Relaxed structures: amorphous SiO2/HfO2 with an oxide layer of 75% Nb and 25% Ti

Each slab has the added oxide between SiO2 below and HfO2 above. Learned potentials melted, quenched and relaxed it. DFT then relaxed only its middle, for up to 12 steps.

A slab (Hf24Nb6O115Si24Ti2), relaxed in r2SCAN:
171
Lattice="10.5 0 0 0 10.5 0 0 0 30" pbc="T T F"
O 3.506 0.895 5.363
O 6.03 0.002 5.49
O 0.724 1.404 5.513
O 8.492 1.073 5.591
O 3.828 8.836 5.802
Si 4.524 10.298 6.026
Si 2.151 1.126 6.246
Si 7.138 0.727 6.436
Si 9.848 1.529 6.371
O 7.426 4.479 6.42
O 1.508 7.546 6.364
O 4.62 3.964 6.475
O 1.972 4.996 6.572
O 9.909 5.659 6.654
O 9.697 3.078 6.777
Si 2.565 8.672 6.846
O 6.497 2.115 7.007
Si 0.924 6.165 7.038
O 1.912 10.171 6.968
O 2.488 2.455 7.142
Si 6.124 3.7 7.078
Si 3.104 3.962 7.143
Si 8.919 4.444 7.125
O 7.571 10.186 7.62
O 4.598 0.019 7.664
O 9.974 0.565 7.684
O 3.237 8.404 8.321
Si 8.942 10.105 8.502
O 6.092 4.233 8.622
O 3.309 4.565 8.608
O 0.801 6.593 8.607
O 8.658 4.427 8.744
O 9.435 8.549 8.736
Si 4.135 9.627 8.949
Si 4.725 4.664 9.523
Si 0.076 7.739 9.528
O 3.12 0.069 9.784
O 8.881 0.254 9.948
O 1.028 8.968 9.908
O 5.347 9.252 9.886
O 5.062 6.187 10.066
Si 8.427 4.107 10.307
O 7.965 2.593 10.668
O 7.362 5.23 10.745
Si 2.017 9.886 10.741
O 4.598 3.819 10.916
O 9.972 7.059 10.854
Si 6.334 6.401 11.069
O 6.996 7.893 11.077
Si 8.247 1.056 11.183
O 9.704 4.479 11.258
Si 6.156 9.285 11.279
O 6.88 0.205 11.475
O 1.342 0.569 11.584
O 2.766 8.874 11.751
Si 9.897 5.92 11.992
O 9.236 0.942 12.435
O 3.188 2.26 12.399
Si 4.076 3.589 12.452
O 5.996 6.143 12.649
O 5.244 9.097 12.617
O 0.775 5.911 12.803
Si 1.993 1.297 12.882
O 3.182 4.841 12.963
O 8.678 6.279 13.031
O 5.258 3.333 13.55
Nb 3.563 8.97 13.47
O 0.887 2.04 13.717
Si 2.118 5.824 13.671
Si 7.222 6.236 13.718
O 2.712 0.104 13.777
O 2.767 7.3 13.831
O 7.674 2.292 13.952
Ti 9.542 1.771 14.051
Si 6.563 3.265 14.497
O 9.766 3.705 14.507
O 7.093 4.875 14.654
O 6.875 7.45 14.732
O 1.674 5.322 15.169
O 4.382 9.023 15.315
O 9.778 0.735 15.499
O 4.191 6.292 15.82
Nb 10.358 4.466 16.001
O 6.456 3.094 16.14
Nb 5.479 7.539 16.073
O 9.16 5.853 16.293
O 1.914 9.456 16.585
O 4.519 0.936 16.829
Hf 7.489 4.816 16.872
Nb 2.857 5.27 17.001
Hf 0.24 0.012 17.113
O 1.412 3.905 17.072
Ti 3.591 9.906 17.073
O 9.103 3.466 17.157
O 4.358 4.083 17.193
O 6.44 6.467 17.349
O 9.178 8.802 17.392
O 1.617 1.359 17.554
O 5.08 8.617 17.648
O 2.055 6.81 17.662
Hf 5.277 2.385 17.876
O 9.789 1.035 18.691
O 7.161 4.188 18.776
O 6.932 1.632 18.901
Hf 1.89 2.779 18.899
O 2.796 4.721 18.955
O 3.261 9.772 18.956
Nb 8.98 8.293 19.094
O 0.369 9.345 19.058
O 7.148 9.319 19.111
O 3.803 2.1 19.217
Hf 8.745 2.697 19.2
O 0.073 3.672 19.349
O 3.877 7.233 19.429
Hf 1.947 8.02 19.413
O 10.197 6.81 19.462
Nb 5.729 7.946 19.538
O 7.523 6.939 19.657
O 1.639 1.428 20.489
Hf 0.006 0.234 20.579
Hf 7.003 0.328 20.561
Hf 3.474 0.459 20.604
Hf 6.934 5.142 20.609
Hf 0.289 5.193 20.632
Hf 3.62 5.485 20.657
O 1.845 6.604 20.84
O 8.755 1.46 20.889
O 5.493 6.532 20.908
O 5.402 9.141 20.95
O 8.973 9.274 20.917
O 5.312 1.126 21.016
O 5.27 4.087 21.005
O 8.794 4.286 20.987
O 1.932 4.061 21.141
O 1.882 9.381 21.096
O 0.097 5.202 22.706
O 3.582 5.202 22.707
O 7.087 5.201 22.703
O 0.096 10.453 22.71
O 3.591 10.451 22.714
O 7.094 10.452 22.716
O 0.096 2.675 22.909
O 3.594 2.675 22.907
O 7.098 2.676 22.904
O 0.09 7.927 22.902
O 3.589 7.926 22.908
O 7.091 7.926 22.899
Hf 1.844 3.793 23.195
Hf 5.344 3.791 23.188
Hf 8.847 3.79 23.191
Hf 1.84 9.043 23.195
Hf 5.341 9.043 23.198
Hf 8.842 9.043 23.194
Hf 0.096 1.204 24.298
Hf 3.595 1.206 24.298
Hf 7.096 1.208 24.298
Hf 0.09 6.457 24.292
Hf 3.587 6.454 24.292
Hf 7.089 6.456 24.287
O 1.847 2.355 24.725
O 5.348 2.355 24.718
O 8.845 2.356 24.725
O 1.841 5.163 24.669
O 5.337 5.162 24.657
O 8.84 5.165 24.658
O 1.836 7.606 24.722
O 5.342 7.603 24.72
O 8.837 7.605 24.719
O 1.843 10.412 24.67
O 5.344 10.413 24.671
O 8.849 10.413 24.668

A slab (Hf24Nb6O115Si24Ti2), relaxed in r2SCAN:
171
Lattice="10.5 0 0 0 10.5 0 0 0 30" pbc="T T F"
O 4.682 3.587 5.492
O 3.889 1.062 5.576
O 7.399 4.626 5.604
O 5.248 6.187 5.57
O 4.439 8.883 5.666
O 2.062 2.992 5.929
O 0.279 1.008 6.009
Si 5.783 4.693 5.987
Si 3.622 2.554 6.215
O 9.86 3.636 6.18
O 9.553 6.292 6.338
O 8.658 9.953 6.265
Si 5.192 7.603 6.364
Si 4.602 10.347 6.374
O 6.201 0.14 6.541
Si 0.587 2.57 6.501
Si 8.778 4.847 6.505
O 6.732 8.081 6.641
O 0.325 8.695 6.776
Si 10.162 10.208 6.806
Si 7.301 9.563 7.044
Si 10.303 7.266 7.43
O 5.727 4.439 7.58
O 4.367 7.405 7.735
O 3.867 2.398 7.835
O 4.069 10.345 7.919
O 1.017 6.368 8.046
O 0.714 2.523 8.117
O 8.222 4.952 8.051
O 10.142 0.188 8.36
O 7.586 9.566 8.646
Si 6.739 4.906 8.738
O 9.318 7.638 8.674
Si 4.22 1.172 8.861
Si 10.347 1.604 9.128
Si 4.479 6.776 9.208
O 3.218 5.689 9.346
O 5.723 1.354 9.426
O 5.955 6.175 9.379
Si 1.75 6.26 9.444
O 9.064 2.515 9.468
Si 8.492 8.657 9.656
O 6.934 3.911 9.984
O 3.22 1.046 10.125
O 4.122 7.94 10.236
O 0.526 1.101 10.502
O 9.359 9.629 10.57
Si 8.129 3.068 10.681
O 1.044 6.733 10.729
O 7.644 7.818 10.756
Si 6.132 1.04 10.979
O 6.316 9.959 11.093
O 7.515 1.741 11.382
Si 0.046 10.332 11.414
O 1.168 9.173 11.581
Si 3.515 0.854 11.746
O 8.822 3.918 11.834
O 4.955 1.582 11.938
Si 4.103 8.268 11.858
Si 6.872 8.678 11.919
O 3.749 9.8 12.065
Si 1.338 7.666 12.17
O 2.908 7.362 12.43
O 5.56 7.872 12.422
O 0.643 3.273 12.536
O 2.379 1.396 12.712
O 9.998 0.363 12.811
O 7.781 9.231 13.116
Si 9.684 3.59 13.209
O 0.345 7.203 13.265
Si 1.918 2.791 13.44
O 3.209 3.727 13.549
Nb 8.44 0.327 13.978
O 8.867 2.443 14.086
O 9.819 4.881 14.133
O 6.809 1.123 14.337
O 5.655 5.802 14.615
O 1.191 2.651 14.886
O 2.194 5.876 14.892
Ti 0.425 6.129 14.889
Hf 3.871 4.836 15.116
O 2.538 8.821 15.258
Nb 7.054 2.687 15.58
O 5.366 3.298 15.606
O 8.864 10.111 15.59
O 9.992 7.438 15.784
O 7.761 4.444 15.982
Nb 6.493 5.851 16.267
O 7.435 7.382 16.519
Nb 1.253 3.311 16.709
O 2.992 3.729 16.653
O 0.43 5.169 16.727
O 4.584 5.925 16.861
Nb 9.277 8.697 16.931
Nb 2.501 9.386 16.889
O 3.814 0.246 16.961
O 7.429 1.793 17.097
O 1.109 1.544 17.297
O 0.499 9.27 17.265
O 3.112 8.019 18.121
O 9.254 7.379 18.525
O 8.707 9.825 18.519
O 6.304 5.05 18.553
O 0.771 3.664 18.703
Hf 0.341 5.907 18.725
Hf 4.216 0.806 18.848
Hf 4.244 6.379 18.83
O 5.952 10.187 18.787
O 9.045 4.967 18.938
O 6.073 7.419 18.922
O 2.379 5.595 18.969
O 2.321 10.293 18.977
Hf 7.531 1.092 19.098
O 9.471 1.775 19.145
O 5.626 2.232 19.121
Hf 0.942 1.318 19.326
Ti 7.66 6.354 19.32
O 2.905 2.271 19.489
O 0.723 7.743 19.974
Hf 6.036 3.848 20.219
Hf 9.422 8.906 20.222
Hf 9.502 3.496 20.327
Hf 2.238 3.974 20.288
Hf 2.415 8.801 20.298
Hf 5.938 8.895 20.319
O 7.641 2.637 20.519
O 4.1 7.693 20.487
O 4.219 4.841 20.556
O 7.786 7.75 20.612
O 0.496 5.138 20.745
O 0.494 10.258 20.708
O 4.198 10.282 20.71
O 7.482 5.22 20.813
O 7.636 10.316 20.775
O 0.73 2.553 20.923
O 2.366 3.924 22.404
O 5.865 3.924 22.403
O 9.36 3.926 22.406
O 2.376 9.175 22.4
O 5.877 9.174 22.405
O 9.371 9.176 22.401
O 2.368 1.204 22.594
O 5.87 1.202 22.601
O 9.368 1.206 22.597
O 2.369 6.453 22.598
O 5.872 6.454 22.6
O 9.37 6.454 22.599
Hf 0.618 0.091 22.88
Hf 4.119 0.09 22.884
Hf 7.62 0.09 22.887
Hf 0.618 5.34 22.887
Hf 4.119 5.34 22.885
Hf 7.619 5.339 22.888
Hf 2.366 2.675 23.987
Hf 5.866 2.678 23.989
Hf 9.366 2.676 23.991
Hf 2.372 7.928 23.986
Hf 5.874 7.927 23.99
Hf 9.373 7.927 23.987
O 0.618 1.529 24.411
O 4.114 1.532 24.41
O 7.617 1.529 24.415
O 0.611 3.972 24.36
O 4.114 3.975 24.361
O 7.609 3.972 24.364
O 0.623 6.781 24.414
O 4.121 6.783 24.41
O 7.623 6.78 24.415
O 0.622 9.223 24.353
O 4.124 9.226 24.361
O 7.625 9.223 24.363

A slab (Hf24Nb6O115Si24Ti2), relaxed in r2SCAN:
171
Lattice="10.5 0 0 0 10.5 0 0 0 30" pbc="T T F"
O 6.951 3.549 5.415
O 6.337 0.711 5.484
O 8.089 6.135 5.74
O 4.456 2.57 5.785
O 9.718 8.455 5.797
Si 6.037 2.273 5.926
O 1.895 8.942 5.949
O 7.079 8.586 5.966
O 0.237 0.528 6.091
Si 8.378 7.651 6.332
O 2.039 2.406 6.422
Si 7.242 4.876 6.387
Si 0.393 9.435 6.39
Si 6.135 9.835 6.406
O 3.613 6.975 6.476
O 4.548 9.423 6.456
O 5.799 5.492 6.78
Si 3.227 8.515 6.804
O 9.952 2.892 6.912
Si 0.662 1.818 6.997
Si 3.451 2.865 7.041
O 3.433 4.455 7.323
Si 4.321 5.8 7.346
O 6.229 2.314 7.524
O 8.01 4.345 7.731
O 8.595 7.397 7.92
O 6.647 10.227 7.903
O 0.296 9.447 8.004
Si 8.977 3.139 8.195
O 2.76 8.645 8.378
Si 6.831 1.205 8.524
O 3.767 2.085 8.458
O 0.946 1.65 8.608
O 8.358 1.677 8.626
O 4.397 6.359 8.843
Si 1.286 8.733 9.065
O 0.512 7.299 9.242
Si 9.369 7.389 9.343
O 9.811 3.387 9.587
O 5.896 1.269 9.845
Si 4.352 1.783 9.939
Si 0.674 2.545 9.934
O 1.708 3.751 10.237
O 8.965 6.048 10.151
O 8.964 8.659 10.304
Si 4.357 6.376 10.426
O 1.389 9.478 10.471
O 3.382 0.68 10.607
O 4.378 3.096 10.882
O 5.645 5.467 10.867
O 2.862 5.98 10.959
O 4.672 7.853 11
O 0.878 1.479 11.162
Si 1.97 0.253 11.28
Si 1.857 4.8 11.465
Si 9.279 5.802 11.721
O 0.32 5.237 11.936
Si 8.562 8.703 11.896
O 6.935 8.877 11.935
O 7.957 4.966 12.254
Si 6.359 5.343 12.327
Si 5.55 8.152 12.333
Si 4.193 3.358 12.474
O 9.134 7.251 12.493
O 2.729 4.078 12.657
O 9.143 9.895 12.818
O 2.239 10.271 12.794
O 6.027 6.763 13.044
O 5.457 4.223 13.089
O 4.317 1.973 13.249
O 4.562 8.982 13.299
O 6.928 0.917 13.563
Si 3.174 9.593 13.935
Ti 8.213 10.344 14.391
Nb 5.411 1.154 14.628
O 7.875 8.505 14.671
O 2.279 8.604 14.843
O 3.815 0.186 14.94
O 7.386 5.447 15.115
O 9.271 0.731 15.531
Nb 8.525 6.998 15.516
O 5.663 2.689 15.64
O 10.058 5.715 15.772
O 6.46 10.416 15.843
Nb 6.109 4.461 16.134
O 10.141 8.227 16.069
O 4.556 5.322 16.325
O 1.005 3.184 16.446
O 4.988 7.824 16.506
Nb 1.317 8.656 16.541
O 1.314 0.055 16.558
Hf 0.005 1.484 16.954
Nb 10.437 4.542 17.144
O 2.251 7.006 17.097
O 7.807 7.184 17.112
Ti 5.538 9.411 17.129
O 9.102 3.216 17.157
O 4.074 10.289 17.449
O 6.662 4.176 17.837
Nb 4.003 6.755 17.794
O 1.262 9.025 18.603
O 9.326 1.272 18.681
O 1.077 4.734 18.705
O 1.377 1.666 18.8
O 9.04 5.239 18.758
O 5.82 6.464 18.846
O 6.503 9.045 18.756
O 3.721 5.109 18.881
O 3.8 8.27 18.942
O 6.788 1.529 18.992
O 3.879 1.793 18.99
Hf 8.021 3.175 19.045
O 9.076 8.655 19
Hf 2.84 10.434 19.059
Hf 7.929 6.982 19.178
Hf 2.739 3.398 19.348
Hf 8.018 10.346 19.458
Hf 5.336 1.667 20.441
O 9.521 3.279 20.423
Hf 0.22 8.563 20.391
Hf 0.162 1.546 20.473
Hf 0.073 5.248 20.476
Hf 5.199 5.271 20.493
Hf 5.229 8.438 20.501
O 4.284 10.328 20.493
O 9.416 6.878 20.64
O 6.774 3.571 20.681
O 4.204 3.454 20.775
O 1.368 6.865 20.829
O 1.582 10.398 20.839
O 9.522 10.379 20.82
O 1.511 3.375 20.922
O 6.846 7.019 20.928
O 6.762 10.417 20.987
O 4.239 6.849 21.094
O 0.394 1.661 22.556
O 5.642 1.662 22.563
O 0.394 5.162 22.557
O 5.643 5.161 22.563
O 0.394 8.661 22.558
O 5.644 8.661 22.562
O 2.921 1.656 22.758
O 8.169 1.657 22.758
O 2.921 5.157 22.756
O 8.17 5.157 22.757
O 2.922 8.657 22.754
O 8.171 8.656 22.758
Hf 1.808 3.406 23.041
Hf 7.057 3.407 23.047
Hf 1.808 6.906 23.04
Hf 7.057 6.907 23.047
Hf 1.809 10.406 23.042
Hf 7.058 10.405 23.047
Hf 4.394 1.655 24.147
Hf 9.646 1.656 24.142
Hf 4.393 5.156 24.147
Hf 9.645 5.156 24.143
Hf 4.393 8.655 24.145
Hf 9.646 8.655 24.144
O 0.44 3.408 24.513
O 5.689 3.408 24.521
O 0.441 6.909 24.515
O 5.689 6.909 24.52
O 0.44 10.41 24.514
O 5.689 10.408 24.519
O 3.248 3.407 24.569
O 8.501 3.407 24.569
O 3.248 6.906 24.568
O 8.5 6.905 24.571
O 3.249 10.406 24.569
O 8.501 10.406 24.57

A slab (Hf24Nb6O115Si24Ti2), relaxed in r2SCAN:
171
Lattice="10.5 0 0 0 10.5 0 0 0 30" pbc="T T F"
O 7.549 8.555 5.415
O 9.002 6.321 5.597
O 10.416 8.448 5.552
O 5.518 10.246 5.76
O 6.22 2.295 5.947
Si 8.935 7.883 5.957
O 3.552 1.296 6.057
O 8.865 1.651 6.14
O 2.024 6.709 6.209
O 2.268 9.375 6.168
O 0.997 1.225 6.285
Si 5.123 1.172 6.437
O 8.237 4.099 6.407
O 0.493 4.634 6.355
Si 1.264 8.144 6.456
Si 6.49 9.203 6.494
Si 9.44 5.14 6.625
Si 2.34 0.419 6.691
Si 7.66 2.62 6.659
Si 10.136 1.412 7.11
Si 1.809 5.321 7.075
O 5.609 8.139 7.35
O 3.163 4.462 7.378
O 7.305 10.165 7.543
O 8.773 8.165 7.565
O 9.89 0.076 7.988
O 0.75 8.021 8.005
O 5.156 1.197 8.075
O 10.246 2.674 8.139
O 9.471 5.821 8.102
O 2.434 0.303 8.301
O 7.465 2.416 8.263
Si 8.641 9.618 8.267
O 1.423 5.681 8.629
O 5.323 3.706 8.775
Si 4.047 4.688 8.77
O 4.529 6.225 8.781
Si 0.167 6.698 8.801
Si 5.025 7.752 8.826
Si 6.013 2.256 8.972
O 3.753 8.69 9.242
Si 0.168 2.945 9.749
Si 1.783 0.37 9.814
O 8.346 9.422 9.811
O 6.248 7.818 9.911
O 1.355 1.903 10.071
O 3.283 4.171 10.089
O 9.898 7.106 10.146
O 0.458 10.018 10.325
O 5.872 1.885 10.524
O 0.74 4.31 10.52
O 9.296 2.708 10.595
Ti 8.164 7.781 10.662
O 2.685 6.545 10.756
Si 2.186 4.989 10.927
O 2.873 10.332 10.909
Nb 3.129 8.388 11.061
Si 0.123 9.231 11.728
O 7.497 6.528 11.943
O 1.434 8.275 11.881
O 9.147 8.652 12.028
Si 5.863 2.358 12.059
Si 8.822 2.84 12.119
O 7.243 3.158 12.281
O 2.502 4.818 12.541
O 4.371 8.633 12.535
O 5.808 0.895 12.823
O 4.669 3.193 12.756
O 9.027 1.437 12.888
O 9.613 3.972 12.966
O 0.394 10.123 13.075
O 5.346 5.752 13.417
Si 6.887 6.306 13.395
Ti 3.885 4.62 13.642
Nb 4.712 10.138 13.608
Si 9.996 0.635 13.884
O 3.11 0.426 14.15
O 7.085 7.763 14.204
O 7.775 5.301 14.342
Si 9.175 4.514 14.418
O 0.574 1.599 14.634
O 10.347 5.561 14.938
O 8.951 0.047 15.044
O 2.803 3.489 14.989
O 5.707 9.731 15.055
O 3.461 5.994 15.254
Nb 2.365 1.736 15.362
O 9.088 3.352 15.543
Nb 7.448 8.848 15.693
O 6.559 2.234 15.967
O 9.088 7.758 16.195
Hf 8.355 1.661 16.281
O 4.055 1.601 16.362
O 4.986 4.156 16.507
Nb 10.421 6.525 16.532
Si 5.232 2.579 16.8
Nb 3.525 5.305 16.885
O 6.565 7.775 16.877
O 1.59 1.115 17.011
O 1.182 7.792 16.971
O 7.359 10.378 17.049
O 1.561 5.183 17.194
O 8.383 1.917 18.256
O 4.395 6.466 18.284
O 5.457 2.303 18.429
O 3.258 3.878 18.479
O 10 6.169 18.472
O 5.055 9.776 18.655
O 10.256 9.756 18.665
Hf 5.982 7.89 18.759
Hf 6.704 0.662 18.892
Hf 1.169 0.796 18.871
O 0.38 2.71 18.9
Hf 0.887 7.996 18.966
Hf 1.351 4.481 19.164
O 2.211 9.379 19.383
O 7.404 9.266 19.467
O 2.001 6.491 19.683
O 7.188 6.733 19.738
O 2.826 1.239 19.928
O 7.982 4.176 20.017
Hf 9.16 2.643 20.118
Hf 4.125 2.832 20.1
Hf 8.843 5.899 20.239
Hf 3.919 9.939 20.248
Hf 3.862 5.939 20.294
Hf 9.094 9.796 20.323
O 7.928 1.01 20.502
O 4.739 7.914 20.593
O 10.107 7.913 20.627
O 10.485 0.865 20.706
O 5.248 0.981 20.689
O 2.644 4.253 20.729
O 5.202 4.469 20.705
O 10.421 4.475 20.714
O 3.973 2.674 22.365
O 9.225 2.677 22.355
O 3.974 6.171 22.365
O 9.225 6.169 22.355
O 3.978 9.67 22.363
O 9.228 9.669 22.355
O 1.253 2.665 22.557
O 6.5 2.67 22.56
O 1.253 6.165 22.559
O 6.502 6.168 22.561
O 1.255 9.666 22.554
O 6.503 9.668 22.556
Hf 0.143 0.915 22.839
Hf 5.39 0.918 22.849
Hf 0.139 4.416 22.842
Hf 0.142 7.914 22.84
Hf 5.391 7.919 22.848
Hf 5.388 4.419 22.85
Hf 2.723 2.664 23.949
Hf 7.977 2.669 23.943
Hf 2.725 6.164 23.949
Hf 7.979 6.167 23.944
Hf 2.725 9.665 23.947
Hf 7.979 9.667 23.941
O 4.021 0.918 24.32
O 9.273 0.92 24.309
O 4.018 4.419 24.323
O 9.271 4.421 24.316
O 4.02 7.917 24.32
O 9.273 7.917 24.311
O 1.578 0.913 24.37
O 6.833 0.917 24.37
O 1.577 4.413 24.372
O 6.831 4.418 24.373
O 1.578 7.917 24.371
O 6.832 7.92 24.371

A slab (Hf24Nb6O115Si24Ti2), relaxed in r2SCAN:
171
Lattice="10.5 0 0 0 10.5 0 0 0 30" pbc="T T F"
O 5.884 4.93 5.444
O 6.747 2.186 5.53
O 7.482 9.965 5.596
O 4.007 6.961 5.729
O 6.456 7.503 5.742
O 4.28 2.982 5.893
O 2.08 8.963 5.936
O 2.395 1.121 6.012
Si 5.82 3.424 6.1
O 1.711 3.65 6.096
O 1.597 6.34 6.066
Si 5.43 6.338 6.171
Si 7.099 0.85 6.396
Si 2.645 7.499 6.418
Si 7.484 8.54 6.408
Si 2.865 2.581 6.533
O 9.919 5.189 6.515
O 8.898 7.745 6.455
Si 1.023 4.974 6.707
Si 1.762 10.338 6.767
O 0.201 0.15 7.096
O 5.765 0.5 7.296
Si 9.241 6.435 7.345
O 8.332 1.097 7.416
O 6.34 3.605 7.641
O 5.428 6.012 7.787
O 7.943 5.783 8.036
O 2.886 7.628 8.023
O 7.07 8.876 7.956
O 3.097 2.569 8.132
Si 9.657 0.679 8.227
O 2.472 10.2 8.211
O 1.308 4.886 8.309
Si 6.574 5.019 8.423
O 10.321 6.966 8.466
Si 6.027 9.979 8.547
Si 3.154 8.936 8.944
O 10.076 2.051 9.021
O 4.735 9.194 9.075
O 9.436 10.041 9.341
Si 0.434 5.742 9.397
O 6.686 0.311 9.725
Si 3.052 2.643 9.741
O 9.999 4.527 9.973
O 6.69 4.764 10.013
Si 10.49 2.989 10.235
O 3.736 1.282 10.348
O 1.582 2.826 10.373
O 2.532 8.865 10.409
O 3.845 3.878 10.467
O 1.025 6.456 10.708
Si 9.565 9.851 10.943
Si 6.905 0.798 11.23
O 6.917 2.414 11.209
O 9.598 8.262 11.268
O 0.54 10.416 11.393
Si 6.845 4.02 11.451
O 9.815 2.501 11.609
O 8.297 0.077 11.69
Si 1.883 9.542 11.725
Si 4.083 0.986 11.924
Si 0.271 7.303 11.888
O 5.585 0.38 12.095
Si 4.019 3.942 12.103
O 5.539 4.476 12.316
O 8.154 4.349 12.364
O 2.987 10.437 12.494
O 1.392 8.265 12.585
O 3.937 2.409 12.688
Si 9.242 3.252 12.921
O 2.899 4.79 12.911
O 10.139 6.359 12.996
O 0.05 3.78 13.749
O 8.52 2.253 13.964
Ti 1.612 4.558 14.237
O 7.864 6.701 14.381
Nb 9.788 6.8 14.911
O 4.942 7.846 15.046
O 10.045 8.592 15.047
O 5.378 4.87 15.145
O 1.038 5.952 15.131
Nb 6.266 6.545 15.289
O 2.05 8.373 15.528
O 2.573 3.767 15.638
Ti 8.808 1.662 15.677
O 10.469 0.721 15.868
O 7.34 0.61 16.071
O 4.683 10.053 16.315
O 4.894 2.494 16.432
Nb 4.182 4.219 16.445
Nb 3.654 8.363 16.42
Nb 0.603 9.585 16.436
O 9.334 6.392 16.673
O 8.639 2.882 16.866
O 3.545 6.298 16.872
O 6.721 6.571 16.991
Nb 5.777 0.848 17.089
O 2.311 9.925 17.256
O 9.93 9.119 17.785
O 4.261 4.263 18.383
Hf 8.385 6.145 18.442
O 4.186 8.286 18.371
O 6.37 10.155 18.511
O 6.504 2.042 18.568
O 9.611 4.514 18.719
O 4.153 1.078 18.764
O 7.06 4.674 18.825
O 1.859 4.563 18.914
Hf 3.005 6.316 18.904
O 1.792 7.96 18.9
O 9.163 1.08 18.952
O 1.643 1.184 19.045
Hf 8.332 2.952 19.009
O 7.506 7.897 19.077
Hf 8.335 9.747 19.081
Hf 2.993 9.895 19.219
Hf 2.97 2.777 19.328
O 9.764 6.562 20.017
O 4.561 6.342 20.133
Hf 5.712 1.076 20.27
Hf 0.378 4.642 20.323
Hf 5.843 8.069 20.303
Hf 0.215 1.094 20.423
Hf 5.778 4.584 20.372
Hf 0.522 8.027 20.45
O 4.564 9.739 20.538
O 9.778 9.659 20.501
O 4.497 2.863 20.605
O 9.763 2.891 20.582
O 7.07 2.854 20.825
O 1.766 6.295 20.848
O 1.777 9.819 20.844
O 7.119 9.92 20.832
O 1.744 2.912 20.896
O 6.909 6.285 20.923
O 0.62 1.096 22.493
O 5.871 1.094 22.495
O 0.616 4.584 22.503
O 5.867 4.583 22.497
O 0.618 8.082 22.493
O 5.869 8.084 22.491
O 3.145 1.087 22.684
O 8.395 1.09 22.691
O 3.141 4.583 22.697
O 8.392 4.587 22.7
O 3.141 8.08 22.681
O 8.392 8.088 22.688
Hf 2.025 2.834 22.983
Hf 7.276 2.837 22.985
Hf 2.024 6.331 22.982
Hf 7.277 6.336 22.98
Hf 2.029 9.834 22.97
Hf 7.279 9.838 22.978
Hf 4.611 1.083 24.074
Hf 9.864 1.087 24.078
Hf 4.612 4.581 24.08
Hf 9.86 4.586 24.086
Hf 4.609 8.081 24.07
Hf 9.861 8.087 24.075
O 5.9 6.335 24.446
O 0.652 9.838 24.437
O 5.9 9.835 24.442
O 0.652 2.833 24.457
O 3.461 2.829 24.509
O 5.901 2.835 24.454
O 8.713 2.836 24.514
O 0.651 6.338 24.454
O 3.462 6.336 24.506
O 8.711 6.342 24.508
O 3.462 9.831 24.495
O 8.713 9.837 24.506
